Relaxed point defects in Ag3PTe4 (Pmn21)

Each is one defect in a periodic cell, named by the atoms that it adds and removes. Nearby atoms may have rearranged, and its site needn't be the most stable one. Unless it was free, the lattice is the bulk crystal's, which may come from another functional.

Ag in place of one P atom (Ag19P5Te24, charge +2), relaxed in r2SCAN+rVV10:
48
Lattice="0 7.5831 -7.2428 8.6513 0 -7.2428 -8.6513 -7.5831 -7.2428" pbc="T T T"
Ag 2.201 2.199 -18.457
P -0.049 -1.413 -18.33
Te -2.068 -2.56 -17.414
Te -0.006 0.905 -17.41
Ag -1.462 -1.443 -14.953
Ag 1.579 -1.503 -14.792
P -4.305 1.326 -14.705
P 4.33 1.328 -14.736
Ag 6.444 5.084 -14.75
Ag 0.081 0.96 -14.616
Ag -0.003 -6.416 -14.365
Te 2.29 2.669 -14.023
Te -2.341 -4.917 -13.939
Te -2.227 2.512 -13.906
Te 4.149 -0.955 -13.768
Te -3.985 -0.99 -13.736
Te -0.017 -1.149 -12.494
Ag -2.114 -5.397 -11.269
Ag 2.193 2.57 -11.284
Ag 6.617 2.4 -11.242
Ag -2.089 2.507 -11.151
Ag -4.513 -1.405 -10.941
Ag 4.221 -1.139 -10.935
Ag 4.29 6.462 -10.924
Te 0.085 0.965 -10.557
Te 2.033 -2.716 -10.5
Te -2.285 -2.812 -10.263
Te -2.081 5.094 -10.246
Te -6.796 -2.659 -10.053
Te 2.032 5.044 -10.12
Te -4.412 -6.104 -9.977
Te -4.222 1.207 -9.989
Te 4.345 1.444 -9.952
Ag -0.141 -1.526 -9.126
Ag 2.344 -2.236 -7.799
Ag -2.43 -2.465 -7.564
Ag 0.088 0.813 -7.484
P 4.362 1.323 -7.452
Ag 2.5 5.191 -7.391
Te -6.289 -4.992 -6.678
Te -2.181 2.385 -6.737
Te 2.218 2.477 -6.735
Te 4.389 -0.966 -6.499
Te 0.083 6.08 -6.316
Te -0.055 -1.756 -6.249
Ag 1.929 2.325 -4.02
P 0.007 -1.329 -3.719
Te -0.064 0.932 -2.77

Ag in place of one P atom (Ag19P5Te24, charge -2), loosely relaxed in r2SCAN+rVV10:
48
Lattice="0 7.5831 -7.2428 8.6513 0 -7.2428 -8.6513 -7.5831 -7.2428" pbc="T T T"
P -0.027 -1.326 -18.467
Ag 2.005 2.477 -18.422
Te -0.009 0.898 -17.358
Ag -1.686 -2.016 -15.108
Ag 1.87 -1.91 -15.038
P 4.298 1.284 -14.785
Ag 6.423 5.156 -14.768
P -4.315 1.34 -14.599
Ag 0.022 0.285 -14.495
Ag 0.039 -6.094 -14.205
Te 2.129 2.336 -14.06
Te -2.317 -4.654 -13.93
Te -4.058 -1.034 -13.896
Te -2.109 2.242 -13.815
Te 0.042 -2.25 -13.07
Ag 2.159 2.141 -11.371
Ag -1.902 -5.089 -11.252
Ag 6.751 2.279 -11.204
Ag -4.402 -1.243 -11.131
Ag 4.17 -0.616 -11.063
Ag -6.546 -5.391 -11.029
Ag -2.215 2.66 -11.05
Ag 4.124 6.498 -10.887
Te 6.572 5.043 -10.509
Te -6.671 -2.617 -10.407
Te 2.391 -2.518 -10.174
Te -0.091 1.166 -10.238
Te 2.008 4.821 -10.226
Te -2.247 -2.584 -10.122
Te -4.359 1.289 -10.034
Te -4.186 -6.119 -9.879
Te 4.374 1.824 -9.817
Ag 0.044 -1.399 -9.337
Ag 0.058 1.058 -7.545
Ag 2.365 5.105 -7.473
Ag -2.304 -2.683 -7.403
Ag 2.157 -2.487 -7.442
P 4.327 1.353 -7.313
Te -2.334 2.491 -6.668
Te -6.305 -4.604 -6.629
Te -4.423 -0.994 -6.579
Te 4.295 -0.975 -6.461
Te 2.231 2.493 -6.512
Te 0.051 6.336 -6.464
Te -0.114 -1.396 -6.238
P -0.009 -1.39 -3.695
Te -2.255 -2.28 -3.035
Te 0.007 0.857 -2.649

Ag in place of one P atom (Ag19P5Te24, charge +1, atomic moments summing to 0.7 μB), relaxed in r2SCAN+rVV10:
48
Lattice="0 7.5831 -7.2428 8.6513 0 -7.2428 -8.6513 -7.5831 -7.2428" pbc="T T T"
Ag 2.187 2.188 -18.449
P -0.05 -1.405 -18.317
Te -2.066 -2.562 -17.418
Te -0.013 0.913 -17.397
Ag -1.464 -1.476 -14.931
Ag 1.567 -1.491 -14.81
P -4.315 1.302 -14.701
P 4.328 1.329 -14.744
Ag 6.439 5.083 -14.736
Ag 0.06 0.941 -14.597
Ag 0.012 -6.4 -14.351
Te -2.249 2.524 -13.95
Te 2.281 2.664 -14.021
Te -2.337 -4.913 -13.936
Te 4.139 -0.94 -13.77
Te -3.997 -1.003 -13.722
Te 0.012 -1.146 -12.488
Ag -2.117 -5.381 -11.262
Ag 6.63 2.398 -11.251
Ag 2.197 2.559 -11.288
Ag -2.073 2.516 -11.204
Ag -4.537 -1.36 -10.929
Ag 4.269 -1.133 -10.939
Ag 4.29 6.449 -10.932
Te 0.086 0.97 -10.561
Te 2.099 -2.716 -10.473
Te -2.293 -2.778 -10.298
Te -2.06 5.084 -10.232
Te -6.798 -2.663 -10.062
Te 2.038 5.03 -10.12
Te -4.412 -6.14 -9.959
Te -4.208 1.253 -9.993
Te 4.354 1.451 -9.954
Ag -0.116 -1.542 -9.157
Ag 2.293 -2.242 -7.759
Ag -2.469 -2.43 -7.6
Ag 0.098 0.79 -7.509
P 4.371 1.324 -7.453
Ag 2.485 5.187 -7.386
Te -6.271 -4.987 -6.659
Te -2.18 2.379 -6.744
Te 2.221 2.469 -6.73
Te 4.381 -0.963 -6.503
Te 0.075 6.094 -6.307
Te -0.085 -1.763 -6.239
Ag 1.933 2.303 -4.016
P 0.013 -1.336 -3.718
Te -0.071 0.921 -2.76

Ag in place of one P atom (Ag19P5Te24, charge -1, atomic moments summing to 0.7 μB), loosely relaxed in r2SCAN+rVV10:
48
Lattice="0 7.5831 -7.2428 8.6513 0 -7.2428 -8.6513 -7.5831 -7.2428" pbc="T T T"
P -0.018 -1.339 -18.457
Ag 2.004 2.426 -18.452
Te 0.025 0.873 -17.324
Ag -1.575 -2.148 -15.086
Ag 1.774 -1.97 -15.027
P 4.273 1.306 -14.792
Ag 6.455 5.133 -14.771
P -4.317 1.328 -14.607
Ag -0.005 0.316 -14.494
Ag 0.065 -6.101 -14.184
Te 2.123 2.413 -14.062
Te -2.381 -4.787 -13.887
Te -3.981 -1.052 -13.907
Te -2.138 2.293 -13.83
Te 0.081 -2.077 -12.932
Ag 2.082 2.222 -11.361
Ag -1.897 -5.158 -11.208
Ag -4.376 -1.266 -11.164
Ag 6.762 2.314 -11.2
Ag 4.182 -0.688 -11.107
Ag -2.209 2.637 -11.062
Ag -6.575 -5.366 -11.033
Ag 4.118 6.519 -10.922
Te 6.565 5.053 -10.492
Te -6.656 -2.613 -10.394
Te -0.114 1.101 -10.263
Te 2.347 -2.563 -10.192
Te 2.014 4.861 -10.2
Te -2.271 -2.653 -10.12
Te -4.357 1.273 -10.036
Te -4.216 -6.107 -9.887
Te 4.356 1.783 -9.876
Ag 0.001 -1.455 -9.316
Ag 0.037 1.1 -7.576
Ag -2.258 -2.61 -7.393
Ag 2.175 -2.401 -7.449
P 4.291 1.394 -7.38
Ag 2.398 5.143 -7.444
Te -2.35 2.5 -6.666
Te -6.265 -4.66 -6.633
Te -4.469 -0.985 -6.619
Te 4.358 -0.923 -6.492
Te 2.217 2.527 -6.522
Te 0.065 6.32 -6.451
Te -0.095 -1.345 -6.216
P -0.001 -1.372 -3.684
Te -2.213 -2.308 -3.036
Te -0.005 0.876 -2.643

Ag in place of one P atom (Ag19P5Te24, charge -3, atomic moments summing to 0.7 μB), relaxed in r2SCAN+rVV10:
48
Lattice="0 7.5831 -7.2428 8.6513 0 -7.2428 -8.6513 -7.5831 -7.2428" pbc="T T T"
P 0.014 -1.342 -18.481
Ag 2.012 2.506 -18.428
Te 0.021 0.886 -17.36
Ag -1.624 -2.044 -15.161
Ag 1.781 -1.954 -15.059
P 4.269 1.288 -14.82
Ag 6.426 5.161 -14.792
P -4.329 1.272 -14.612
Ag -0.024 0.284 -14.469
Ag 0.021 -6.086 -14.176
Te 2.115 2.35 -14.064
Te -2.312 -4.633 -13.851
Te -4.063 -1.115 -13.949
Te 4.118 -0.955 -13.789
Te -2.161 2.181 -13.765
Te 0.024 -2.247 -13.036
Ag 2.243 1.972 -11.388
Ag 6.813 2.227 -11.251
Ag -1.873 -5.037 -11.159
Ag -4.264 -1.263 -11.193
Ag 4.097 -0.445 -11.066
Ag -6.508 -5.336 -11.007
Ag -2.266 2.766 -11.009
Ag 4.13 6.427 -10.89
Te 6.616 5.003 -10.543
Te -6.595 -2.582 -10.429
Te -0.114 1.248 -10.279
Te 1.995 4.766 -10.282
Te 2.528 -2.527 -10.139
Te -4.358 1.258 -10.061
Te -2.193 -2.579 -9.964
Te -4.175 -6.193 -9.886
Te 4.428 1.961 -9.778
Ag 0.169 -1.342 -9.448
Ag 0.031 1.03 -7.575
Ag 2.326 5.063 -7.528
Ag 2.078 -2.428 -7.423
Ag -2.475 -2.731 -7.258
P 4.321 1.379 -7.268
Te -6.291 -4.641 -6.654
Te -2.355 2.498 -6.696
Te 4.29 -0.964 -6.468
Te 2.194 2.477 -6.503
Te 0.058 6.334 -6.482
Te -0.195 -1.424 -6.247
P -0.009 -1.385 -3.707
Te -2.313 -2.171 -3.049
Te 0.057 0.857 -2.649

Ag in place of one Te atom (Ag19P6Te23, charge +1), loosely relaxed in r2SCAN+rVV10:
48
Lattice="0 7.5831 -7.2428 8.6513 0 -7.2428 -8.6513 -7.5831 -7.2428" pbc="T T T"
P -0.149 -1.165 -18.261
Ag -1.509 0.32 -16.685
Ag -2.396 -2.221 -15.125
Ag 2.289 -1.883 -14.933
Ag 6.574 5.16 -14.876
P 4.406 1.366 -14.751
P -4.319 1.332 -14.695
Ag 0.082 -6.197 -14.287
Ag 0.188 0.745 -14.277
Te -2.095 2.411 -14.203
Te 2.277 2.527 -14.05
Te -2.36 -4.871 -13.935
Te -4.288 -0.896 -13.693
Te -0.068 -1.87 -13.503
Ag -1.909 2.467 -11.465
Ag 2.605 -4.706 -11.376
Ag 2 2.056 -11.376
Ag -2.627 -4.874 -11.25
Ag -6.454 -5.31 -11.166
Ag 6.793 2.071 -11.241
P -0.094 -1.395 -10.996
Ag 4.128 5.932 -10.952
Ag -4.568 -1.08 -10.876
Ag 4.125 -1.015 -10.779
Te 6.649 4.794 -10.486
Te -6.822 -2.531 -10.272
Te 1.842 4.688 -10.187
Te -2.185 -2.425 -10.15
Te -0.105 0.897 -10.123
Te -4.258 -6.584 -9.963
Te 1.919 -2.513 -9.989
Te -4.18 1.5 -10.031
Te 4.356 1.629 -9.941
Ag 2.264 5.245 -7.523
Ag -2.248 -2.403 -7.427
P 4.311 1.378 -7.448
Ag 0.053 1.061 -7.26
Ag 2.501 -2.31 -7.229
Te -6.247 -4.706 -6.802
Te -2.239 2.57 -6.663
Te 2.275 2.602 -6.618
Te -4.236 -0.836 -6.407
Te 4.613 -0.847 -6.41
Te 0.06 -1.512 -6.253
Te 0.032 6.337 -6.297
P -0.01 -1.407 -3.761
Te -2.143 -2.516 -3.122
Te 0.146 0.825 -2.714

Ag in place of one Te atom (Ag19P6Te23, charge -1), loosely relaxed in r2SCAN+rVV10:
48
Lattice="0 7.5831 -7.2428 8.6513 0 -7.2428 -8.6513 -7.5831 -7.2428" pbc="T T T"
Ag 1.815 2.125 -18.816
P 0.023 -1.395 -18.321
Te 3.92 3.197 -17.388
Te 0.061 0.834 -17.247
Ag -2.455 -2.402 -14.873
P 4.212 1.096 -14.774
P -4.372 1.466 -14.756
Ag 2.21 -2.114 -14.674
Ag -0.044 -6.592 -14.594
Ag 6.056 5.063 -14.588
Ag 0.035 1.161 -14.363
Te -2.316 2.692 -14.045
Te -2.304 -5.015 -13.89
Te 2.343 2.518 -13.779
Te -4.352 -0.789 -13.725
Te -0.208 -1.479 -13.516
Te 4.256 -0.937 -13.298
Ag -2.252 2.517 -11.333
Ag -6.472 -5.155 -11.22
Ag -1.797 -5.092 -11.161
Ag 6.506 2.178 -11.222
Ag -4.303 -1.297 -11.02
P -0.021 -1.309 -11.02
Ag 2.026 2.255 -11.044
Ag 4.51 6.472 -10.767
Ag 1.946 -2.622 -10.658
Ag 4.532 -1.545 -10.483
Te 6.694 4.877 -10.308
Te -6.571 -2.529 -10.183
Te -0.267 1.02 -10.15
Te 2.293 4.968 -10.23
Te -2.027 -2.483 -10.109
Te -4.175 -6.06 -10.004
Te -1.564 4.949 -10.026
Te 4.292 1.153 -9.904
Ag 3.192 -2.773 -7.998
Ag 2.227 5.295 -7.498
P 4.27 1.383 -7.403
Ag -2.259 -2.069 -7.328
Ag -0.096 0.844 -7.332
Te -6.534 -4.894 -6.968
Te -2.401 2.369 -6.697
Te 2.172 2.583 -6.713
Te 0.272 -1.718 -6.314
Te 4.121 -0.818 -6.328
Te -0.165 6.02 -6.336
P 0.281 -1.367 -3.835
Te 0.103 0.938 -2.952

Ag in place of one Te atom (Ag19P6Te23, charge -3), loosely relaxed in r2SCAN+rVV10:
48
Lattice="0 7.5831 -7.2428 8.6513 0 -7.2428 -8.6513 -7.5831 -7.2428" pbc="T T T"
P 0.035 -1.444 -18.552
Ag 1.746 2.274 -18.597
Te -0.323 0.853 -17.628
Ag -1.456 -1.825 -15.444
Ag 1.568 -1.776 -15.235
Ag 0.048 0.536 -14.838
Ag 6.479 5.087 -14.772
P -4.098 1.218 -14.699
P 4.2 1.241 -14.745
Ag 0.314 -6.136 -14.031
Te -1.98 2.312 -13.957
Te 2.074 2.368 -14.037
Te -3.897 -1.136 -13.923
Te -1.476 -4.133 -13.698
Te 3.851 -1.055 -13.729
Te 6.137 2.471 -13.698
Ag -0.138 -1.725 -13.156
Ag 2.171 2.194 -11.321
Ag -2.107 2.3 -11.201
Ag -2.109 -4.497 -11.097
Ag -4.326 -1.024 -11.091
Ag 4.18 6.546 -11.113
Ag 6.847 2.213 -10.979
P -0.141 -1.148 -10.86
Ag 4.119 -1.124 -10.879
Te 6.573 4.946 -10.682
Te -6.52 -2.684 -10.487
Te 2.106 4.852 -10.26
Te -2.087 5.006 -10.281
Te 1.857 -2.611 -10.234
Te -4.097 -6.122 -10.012
Te -4.517 1.578 -10.036
Te 0.043 1.12 -9.941
Te 4.394 1.442 -9.863
Te -2.129 -2.114 -9.703
Ag 2.036 -2.498 -7.488
Ag 2.467 5.069 -7.47
P 4.374 1.335 -7.312
Ag -0.188 1.074 -7.155
Ag -2.657 -2.602 -6.958
Te -5.905 -4.862 -6.663
Te 4.231 -1.072 -6.643
Te 2.195 2.425 -6.6
Te 0.122 6.288 -6.557
Te -0.206 -1.503 -6.227
Ag 2.117 2.087 -3.884
P 0.041 -1.445 -3.707
Te 0.116 0.748 -2.55

P in place of one Ag atom (Ag17P7Te24, charge +2), relaxed in r2SCAN+rVV10:
48
Lattice="0 7.5831 -7.2428 8.6513 0 -7.2428 -8.6513 -7.5831 -7.2428" pbc="T T T"
Ag 2.083 2.229 -18.439
P 0.081 -1.302 -18.143
Te -2.072 -2.431 -17.56
Te 0.052 0.922 -17.189
P -0.051 -6.286 -14.967
Ag 6.273 5.287 -14.969
Ag -2.276 -2.432 -14.821
P -4.224 1.239 -14.681
P 4.36 1.391 -14.686
Ag 2.564 -2.308 -14.543
Ag 0.15 0.956 -14.344
Te -2.368 -5.064 -13.933
Te -2.188 2.42 -13.897
Te 2.304 2.625 -13.922
Te 8.423 6.677 -13.795
Te -4.378 -1.045 -13.74
Te 0.05 -1.654 -13.545
Ag -1.867 -5.292 -11.258
Ag 1.918 2.295 -11.254
Ag -1.92 2.276 -11.187
Ag 6.436 2.545 -11.164
Ag -6.543 -5.26 -11.126
P 0.006 -1.438 -11.044
Ag -4.459 -1.17 -10.873
Ag 4.194 6.551 -10.891
Ag 4.189 -1.115 -10.849
Te -2.072 -2.637 -10.387
Te -2.104 4.957 -10.405
Te 2.02 -2.706 -10.264
Te 2.019 4.947 -10.292
Te -6.671 -2.656 -10.038
Te 0.007 0.796 -10.011
Te -4.208 -6.045 -9.928
Te -4.244 1.449 -9.949
Te 4.215 1.51 -9.933
Ag -2.258 -2.591 -7.679
Ag 2.323 -2.31 -7.584
Ag 1.989 5.4 -7.575
P 4.149 1.41 -7.451
Ag -0.038 1.122 -7.176
Te -2.305 2.686 -6.659
Te -6.241 -5.071 -6.635
Te 2.166 2.695 -6.595
Te 4.316 -0.839 -6.458
Te -0.024 -1.536 -6.384
Te -4.004 -0.827 -6.402
P -0.024 -1.48 -3.894
Te -0.134 0.934 -3.076

P in place of one Te atom (Ag18P7Te23, charge +1), loosely relaxed in r2SCAN+rVV10:
48
Lattice="0 7.5831 -7.2428 8.6513 0 -7.2428 -8.6513 -7.5831 -7.2428" pbc="T T T"
P 0.024 -1.33 -18.267
Te -2.052 -2.486 -17.466
Te 0.083 0.972 -17.374
Ag 2.485 -2.23 -14.817
Ag 6.294 5.125 -14.843
Ag -2.21 -2.463 -14.73
P 4.321 1.389 -14.669
Ag 0.14 -6.524 -14.573
P -4.287 1.333 -14.647
Ag 0.162 1.076 -14.534
Te 2.338 2.78 -13.985
Te -2.257 -5.108 -13.896
Te -2.239 2.507 -13.868
Te -4.241 -0.932 -13.668
Te 0.102 -1.535 -13.551
Ag 2.096 2.395 -11.28
Ag -2.025 -5.226 -11.16
Ag 6.553 2.499 -11.225
Ag 1.97 -4.802 -11.13
Ag -2.125 2.321 -11.12
P 0.14 -1.416 -11.016
Ag 4.188 6.453 -10.871
Ag -4.323 -1.172 -10.839
Ag 3.871 -1.278 -10.644
Te -1.988 -2.601 -10.263
P 1.789 -2.568 -10.263
Te -2.123 5.024 -10.345
Te -6.618 -2.651 -10.239
Te 0.041 0.913 -10.195
Te 1.957 4.953 -10.182
Te -4.311 -6.094 -9.912
Te -4.431 1.449 -9.922
Te 4.344 1.41 -9.945
Ag 2.351 -2.037 -8.004
Ag -2.36 -2.432 -7.551
P 4.313 1.353 -7.451
Ag 2.283 5.294 -7.479
Ag 0.126 0.93 -7.4
Te -6.325 -4.93 -6.651
Te -2.196 2.486 -6.723
Te 2.28 2.591 -6.665
Te 4.29 -0.939 -6.464
Te 0.027 -1.642 -6.374
Te -4.191 -0.829 -6.271
Te -0.084 6.077 -6.285
Ag 2.036 2.269 -3.961
P -0.02 -1.365 -3.834
Te -0.087 0.919 -2.909

P in place of one Te atom (Ag18P7Te23, charge -1), loosely relaxed in r2SCAN+rVV10:
48
Lattice="0 7.5831 -7.2428 8.6513 0 -7.2428 -8.6513 -7.5831 -7.2428" pbc="T T T"
Ag 1.709 2.045 -18.448
P -0.043 -1.132 -18.166
Te -2.08 -2.48 -17.508
P -0.049 0.784 -17.362
Ag 0.08 1.016 -14.88
Ag -2.307 -2.406 -14.783
Ag 2.336 -2.299 -14.809
Ag 6.312 5.224 -14.801
P -4.299 1.356 -14.679
P 4.329 1.367 -14.691
Ag 0.11 -6.51 -14.465
Te -2.276 -5.044 -13.896
Te -2.211 2.504 -13.941
Te 2.268 2.58 -13.908
Te -4.296 -0.883 -13.656
Te 0.001 -1.455 -13.585
Ag -1.703 -5.387 -11.198
Ag -2.09 2.336 -11.219
Ag 2.012 2.282 -11.198
Ag 6.634 2.47 -11.184
P -0.025 -1.377 -11.085
Ag 4.202 -1.177 -10.798
Ag -4.429 -1.111 -10.773
Ag 4.239 6.582 -10.815
Te -2.063 -2.628 -10.371
Te 1.959 -2.733 -10.317
Te -2.055 5.001 -10.281
Te 2.013 4.991 -10.266
Te -6.706 -2.61 -10.25
Te -0.07 0.876 -10.083
Te -4.206 -5.951 -9.936
Te 4.338 1.47 -9.946
Te -4.433 1.569 -9.948
Ag -2.348 -2.452 -7.639
Ag 2.312 -2.347 -7.627
Ag 2.245 5.371 -7.556
P 4.321 1.367 -7.439
Ag 0.08 1.072 -7.228
Te -2.268 2.576 -6.683
Te 2.298 2.665 -6.669
Te -6.303 -4.95 -6.59
Te -4.251 -0.876 -6.435
Te 4.307 -0.877 -6.441
Te -0.033 -1.546 -6.331
Te -0.064 6.093 -6.214
Ag 2.081 2.272 -3.96
P -0.024 -1.356 -3.829
Te -0.032 0.913 -2.858

P in place of one Te atom (Ag18P7Te23, charge -3), relaxed in r2SCAN+rVV10:
48
Lattice="0 7.5831 -7.2428 8.6513 0 -7.2428 -8.6513 -7.5831 -7.2428" pbc="T T T"
Ag 2.001 2.292 -18.469
P -0.004 -1.32 -18.233
Te -2.032 -2.519 -17.401
Te -0.015 0.921 -17.221
Ag 6.3 5.137 -14.794
P -4.317 1.418 -14.679
P 4.332 1.408 -14.69
Ag -2.067 -2.334 -14.623
Ag 2.037 -2.127 -14.631
Ag 0.101 -6.619 -14.429
Ag 0.14 0.699 -14.348
Te -2.104 2.504 -14.016
Te 2.138 2.617 -13.997
Te -2.128 -5.032 -13.896
Te -4.235 -0.874 -13.712
P -0.038 -1.568 -13.438
P -0.017 -1.364 -11.352
Ag 1.972 2.287 -11.3
Ag -1.954 2.438 -11.294
Ag -1.972 -5.18 -11.168
Ag 6.644 2.467 -11.217
Ag -4.429 -1.059 -10.879
Ag 4.261 -1.058 -10.914
Ag 4.261 6.453 -10.833
Te -2.054 -2.506 -10.373
Te 1.995 -2.583 -10.35
Te -2.053 5.069 -10.281
Te -0.046 0.852 -10.159
Te 1.997 4.95 -10.245
Te -6.643 -2.566 -10.133
Te -4.321 -6.064 -9.978
Te -4.277 1.584 -9.999
Te 4.316 1.581 -9.997
Ag -2.343 -2.43 -7.652
Ag 2.339 -2.28 -7.658
Ag 2.359 5.268 -7.542
P 4.349 1.414 -7.43
Ag 0.094 0.877 -7.342
Te -6.469 -4.917 -6.679
Te -2.106 2.5 -6.699
Te 2.146 2.59 -6.675
Te -4.291 -0.901 -6.504
Te 4.358 -0.887 -6.436
Te -0.024 -1.647 -6.294
Te -0.016 5.982 -6.244
Ag 1.999 2.367 -3.96
P -0.003 -1.308 -3.798
Te -0.049 0.938 -2.79

Te in place of one Ag atom (Ag17P6Te25, charge +1), relaxed in r2SCAN+rVV10:
48
Lattice="0 7.5831 -7.2428 8.6513 0 -7.2428 -8.6513 -7.5831 -7.2428" pbc="T T T"
P 0.007 -1.413 -18.305
Te -1.979 -2.692 -17.481
Te -0.292 0.82 -17.319
Ag 2.214 -1.936 -14.905
Ag 6.314 5.168 -14.925
Ag -2.439 -2.452 -14.808
P -4.15 1.33 -14.774
Ag 0.271 0.983 -14.564
P 4.454 1.325 -14.557
Ag 0.088 -6.617 -14.528
Te -2.217 -5.079 -13.938
Te -2.13 2.468 -13.898
Te -4.314 -0.852 -13.68
Te 2.4 2.527 -13.696
Te -0.112 -1.544 -13.542
Te 1.575 -4.833 -11.751
Ag -2.16 -5.013 -11.229
Ag -2.52 1.986 -11.222
Ag -6.636 -5.182 -11.112
Ag 6.616 2.258 -11.143
P -0.03 -1.265 -11.044
Ag 1.948 2.266 -11.028
Ag -4.221 -0.77 -10.876
Ag 4.369 6.327 -10.895
Ag 4.64 -1.044 -10.848
Te -6.498 -2.456 -10.338
Te -1.939 4.791 -10.34
Te -2.06 -2.467 -10.222
Te 2.162 -2.354 -10.239
Te 2.074 4.936 -10.24
Te -0.214 0.977 -10.056
Te -4.31 -6.212 -10.011
Te 4.306 1.495 -9.873
Te -4.758 1.704 -9.745
Ag 2.313 5.292 -7.559
Ag -2.197 -2.484 -7.487
Ag 2.332 -2.502 -7.484
P 4.35 1.326 -7.378
Te -6.342 -4.86 -7.218
Ag 0.127 1.152 -7.204
Te -2.198 2.588 -6.59
Te 2.37 2.655 -6.592
Te 4.377 -0.951 -6.454
Te -4.206 -0.963 -6.415
Te 0.054 -1.452 -6.305
Te -0.039 5.998 -6.307
P 0.046 -1.44 -3.813
Te -0.006 0.823 -2.843

Te in place of one Ag atom (Ag17P6Te25, charge +3), relaxed in r2SCAN+rVV10:
48
Lattice="0 7.5831 -7.2428 8.6513 0 -7.2428 -8.6513 -7.5831 -7.2428" pbc="T T T"
P -0.249 -1.408 -18.222
Te -0.065 0.966 -17.335
Ag 2.317 -2.032 -14.858
Ag -2.23 -2.469 -14.831
P -4.215 1.475 -14.813
Ag 6.295 5.141 -14.796
Ag 0.104 -6.509 -14.623
P 4.337 1.363 -14.529
Ag 0.256 1.302 -14.426
Te -2.192 2.706 -14.056
Te -2.2 -5.045 -13.919
Te 2.455 2.838 -13.776
Te -4.168 -0.787 -13.716
Te -0.052 -1.331 -13.607
Te 4.369 -0.859 -13.483
Te -6.393 0.574 -11.916
Ag -2.061 2.316 -11.343
Ag 6.44 2.356 -11.277
Ag -2.08 -5.13 -11.185
P -0.015 -1.375 -11.095
Ag 1.993 2.346 -11.109
Ag 4.049 6.493 -10.829
Ag -4.172 -0.976 -10.709
Ag 4.053 -1.425 -10.481
Te 1.797 -2.998 -10.418
Te -2.064 4.943 -10.281
Te 6.363 4.983 -10.31
Te -6.674 -2.518 -10.237
Te -2.038 -2.531 -10.194
Te -0.08 0.878 -10.11
Te 1.919 4.95 -10.094
Te -4.369 -6.042 -10.037
Te 4.27 1.303 -9.921
Te -4.393 1.708 -9.903
Ag 2.659 -2.214 -7.984
Ag -2.205 -2.118 -7.456
P 4.366 1.37 -7.424
Ag 2.401 5.293 -7.426
Ag 0.152 0.872 -7.296
Te -6.31 -4.866 -6.769
Te -2.149 2.472 -6.761
Te 2.315 2.595 -6.659
Te 4.382 -0.868 -6.399
Te 0.24 -1.715 -6.294
Te -0.037 6.09 -6.268
Ag 1.91 2.343 -3.966
P -0.038 -1.408 -3.82
Te -0.163 0.907 -2.915

Te in place of one Ag atom (Ag17P6Te25, charge -1), relaxed in r2SCAN+rVV10:
48
Lattice="0 7.5831 -7.2428 8.6513 0 -7.2428 -8.6513 -7.5831 -7.2428" pbc="T T T"
Ag 2.01 2.302 -18.656
P -0.051 -1.477 -18.33
Te -0.003 0.865 -17.492
Te -2.104 -2.554 -17.367
Ag 6.323 5.208 -14.975
Ag 2.125 -1.604 -14.87
Ag -2.725 -2.382 -14.654
Ag 0.264 0.698 -14.704
P -4.025 1.4 -14.749
P 4.444 1.382 -14.596
Te 0.518 -5.542 -14.183
Te -2.481 -5.065 -13.956
Te -1.871 2.423 -14.046
Te 2.272 2.456 -13.913
Te -0.198 -1.716 -13.46
Te -4.53 -0.685 -13.541
Ag -2.022 2.271 -11.329
Ag -2.09 -5.227 -11.249
Ag 2.026 2.18 -11.213
P -0.071 -1.338 -10.983
Ag 6.869 2.347 -10.894
Ag 4.197 -1.145 -10.769
Ag 4.187 6.403 -10.843
Ag -4.421 -1.011 -10.666
Te -2.106 4.924 -10.418
Te 1.912 4.881 -10.37
Te -2.131 -2.57 -10.289
Te 1.941 -2.673 -10.246
Te -6.649 -2.6 -10.154
Te -4.357 -6.114 -9.975
Te -0.075 0.912 -10
Te 4.321 1.48 -9.88
Te -4.327 1.656 -9.88
Ag 2.461 5.31 -7.746
Ag -2.262 -2.475 -7.553
Ag 2.414 -2.462 -7.536
P 4.072 1.338 -7.383
Ag -0.103 1.076 -7.139
Te -5.59 -4.409 -6.604
Te 2.076 2.692 -6.583
Te 0.05 -1.568 -6.397
Te -4.191 -0.884 -6.397
Te 4.391 -0.924 -6.44
Te -2.289 2.672 -6.438
Te 0.016 5.676 -6.273
P -0.086 -1.347 -3.894
Ag 1.809 2.274 -3.865
Te 0.069 0.756 -2.412

Te in place of one Ag atom (Ag17P6Te25, charge -3), loosely relaxed in r2SCAN+rVV10:
48
Lattice="0 7.5831 -7.2428 8.6513 0 -7.2428 -8.6513 -7.5831 -7.2428" pbc="T T T"
Ag 2.163 2.221 -18.503
P -0.082 -1.067 -18.37
Te -1.943 -2.453 -17.341
Te 0.044 1.12 -17.13
Ag 2 -2.122 -14.848
P -4.264 1.365 -14.759
Ag -2.599 -2.316 -14.723
P 4.375 1.155 -14.507
Ag 0.176 0.986 -14.372
Te -0.412 -5.695 -13.946
Te -2.182 2.45 -13.909
Te -4.758 -0.863 -13.819
Te 2.377 2.478 -13.752
Te -3.116 -4.856 -13.565
Te -0.247 -1.554 -13.458
Ag -1.912 2.216 -11.174
Ag 7.006 2.439 -11.101
Ag 4.453 6.444 -11.087
P 0.028 -1.351 -10.956
Ag -4.575 -0.824 -11.031
Ag 2.381 2.317 -11.013
Ag -2.035 -5.033 -10.867
Ag 4.275 -1.117 -10.89
Te 2.108 5.045 -10.364
Te -6.731 -2.42 -10.278
Te -2.176 -2.322 -10.287
Te 2.056 -2.696 -10.217
Te -4.454 -6.081 -10.01
Te 0.159 0.917 -10.029
Te -4.228 1.623 -9.786
Te 4.576 1.363 -9.741
Ag -1.329 5.964 -8.228
Ag 1.503 6.286 -7.935
Ag 2.939 -2.495 -7.55
Ag -2.138 -2.423 -7.547
P 3.994 0.956 -7.316
Ag -0.344 0.688 -7.247
Te -6.156 -4.838 -6.675
Te 0.356 -1.889 -6.556
Te 5.118 -1.16 -6.591
Te 1.824 2.477 -6.571
Te -2.287 2.556 -6.577
Te -4.345 -1.171 -6.465
Te 0 4.661 -6.215
P 0.129 -1.352 -4.126
Ag 1.644 2.38 -3.797
Te -1.929 -2.624 -3.43
Te -0.088 0.839 -2.164
